Relaxed surfaces of SrNaSc2Zn6 (R3m)

Miller indices refer to the conventional cell with roughly a = 4.4 Å, c = 39.5 Å. A slab's termination, or an adsorbate's site, needn't be the most stable one. Unless it was free, the lattice is the bulk crystal's, which may come from another functional.

A (21-37) slab (8 Na, 16 Sc, 8 Sr and 48 Zn atoms), relaxed in r2SCAN+rVV10 with the first 30 atoms held:
80
Lattice="11.523 0 0 -5.7615 13.8365 0 0 0 27.1037" pbc="T T F"
Zn 8.231 0.937 11.77
Sc -0.823 2.584 11.851
Zn 1.646 4.02 11.985
Na -2.469 9.751 12.034
Zn 0 11.768 12.024
Zn 4.115 4.124 12.449
Sr 6.585 6.385 12.379
Zn 2.469 11.886 12.485
Sc 4.938 13.324 12.618
Zn 1.646 1.165 12.692
Zn 4.115 1.279 13.154
Sc 6.585 2.926 13.235
Zn 9.054 4.363 13.369
Na 4.938 10.093 13.418
Zn -4.115 12.111 13.408
Zn 0 4.467 13.833
Sr 2.469 6.728 13.762
Zn -1.646 12.229 13.869
Sc 0.823 13.667 14.002
Zn 9.054 1.508 14.076
Zn 0 1.622 14.537
Sc 2.469 3.269 14.619
Zn 4.938 4.706 14.753
Na 0.823 10.436 14.802
Zn 3.292 12.454 14.792
Sr -1.646 7.07 15.146
Zn 7.408 4.81 15.216
Zn 5.761 12.571 15.252
Sc 2.469 0.173 15.386
Zn 4.938 1.851 15.46
Sc -0.137 1.606 7.907
Zn 2.557 2.477 7.927
Sr 7.416 5.14 8.131
Zn 5.019 2.762 8.334
Zn 2.301 0.024 8.439
Sc 5.589 12.367 8.683
Zn 5.004 0.25 8.936
Sc 7.544 1.865 9.13
Zn 9.858 3.395 9.186
Zn -3.313 11.412 9.167
Sr 3.32 5.544 9.468
Na 5.841 9.002 9.522
Zn -0.831 11.581 9.615
Zn 0.821 3.434 9.666
Zn 9.842 0.491 9.898
Sc 1.757 12.691 9.918
Zn 0.8 0.588 10.427
Sc 3.268 2.23 10.545
Zn 5.781 3.63 10.597
Na 1.67 9.413 10.703
Zn 4.082 11.317 10.672
Sr -0.804 6.031 10.964
Zn 8.237 3.839 11.054
Zn 6.573 11.528 11.118
Zn 5.764 0.819 11.304
Sc -2.505 13.029 11.304
Zn 7.401 1.978 15.909
Sc 9.871 3.588 15.892
Zn 0.852 4.947 16.199
Na -3.299 10.826 16.207
Zn -0.835 12.844 16.194
Sr 5.789 7.317 16.649
Sc 9.876 0.54 16.693
Zn 3.303 5.063 16.691
Zn 1.635 12.946 16.672
Zn 0.85 2.207 16.833
Zn 3.309 2.379 17.343
Sc 5.698 3.914 17.351
Zn -4.935 13.313 17.529
Na 4.043 11.196 17.604
Zn 8.181 5.129 17.651
Zn -0.931 5.418 17.89
Zn -2.532 13.615 18.004
Sc 5.725 0.958 18.056
Sr 1.703 7.25 18.216
Zn 8.004 2.607 18.313
Zn -1.04 2.832 18.426
Na -0.033 11.396 18.722
Zn 8.219 0.088 18.901
Zn 10.742 0.368 19.213

A (12-38) slab (8 Na, 16 Sc, 8 Sr and 48 Zn atoms), relaxed in r2SCAN+rVV10 with the first 30 atoms held:
80
Lattice="11.523 0 0 3.2923 13.9583 0 0 0 27.1575" pbc="T T F"
Sc 4.938 9.325 11.73
Zn 13.992 11.004 11.712
Zn 7.408 7.88 11.815
Zn 8.231 0.006 12.056
Sr 5.761 2.252 12.198
Na 12.346 5.734 12.196
Zn 9.877 7.754 12.273
Zn 13.992 13.824 12.51
Zn 7.408 10.745 12.626
Sc 4.938 12.394 12.599
Sc 12.346 8.937 13.102
Zn 9.877 10.616 13.083
Zn 3.292 7.492 13.187
Zn 7.408 13.576 13.427
Sr 1.646 1.864 13.569
Na 8.231 5.346 13.567
Zn 5.761 7.366 13.645
Zn 9.877 13.436 13.882
Zn 3.292 10.357 13.998
Sc 12.346 12.006 13.971
Sc 8.231 8.549 14.474
Zn 5.761 10.227 14.455
Zn 10.7 7.104 14.559
Zn 3.292 13.187 14.799
Sr 9.054 1.476 14.941
Na 4.115 4.958 14.939
Zn 1.646 6.977 15.017
Sc 8.231 11.617 15.342
Zn 5.761 13.048 15.253
Zn 10.7 9.969 15.37
Zn 8.178 9.716 7.918
Zn 10.701 9.371 8.212
Na 13.107 6.863 8.29
Zn 8.435 12.136 8.782
Zn 10.915 11.862 8.882
Sr 2.386 2.499 9.089
Zn 4.166 9.018 9.1
Sc 13.196 10.206 9.082
Na 9.016 6.689 9.342
Zn 5.051 0.727 9.414
Zn 7.455 0.4 9.627
Zn 6.572 8.737 9.566
Zn 4.097 11.602 9.845
Sc 13.23 13.134 9.889
Zn 6.558 11.405 10.348
Zn 11.518 8.305 10.41
Sc 9.05 9.746 10.44
Zn 0.801 0.312 10.601
Sr 9.83 2.562 10.686
Na 4.891 6.154 10.746
Zn 2.469 8.197 10.884
Zn 3.258 0.145 11.058
Zn 11.529 11.148 11.266
Sc 9.06 12.763 11.34
Sc 4.151 8.212 15.78
Zn 13.165 9.832 15.83
Zn 6.604 6.698 15.91
Zn 10.687 12.848 16.178
Sr 4.903 1.069 16.346
Na 11.59 4.57 16.379
Zn 9.103 6.494 16.356
Sc 4.132 11.219 16.636
Zn 13.14 12.631 16.632
Zn 6.605 9.588 16.704
Sc 11.419 7.835 17.157
Zn 9.086 9.449 17.226
Na 7.45 4.139 17.424
Zn 2.481 6.723 17.434
Zn 6.576 12.382 17.555
Sr 0.784 0.511 17.813
Zn 4.966 6.492 17.84
Sc 11.385 10.815 18.037
Zn 9.057 12.322 18.03
Zn 2.402 9.207 18.186
Sc 7.574 7.457 18.376
Zn 5.098 8.925 18.658
Zn 13.899 11.702 18.867
Sr 8.156 0.095 19.131
Sc 7.529 10.498 19.256
Zn 4.832 11.355 19.264
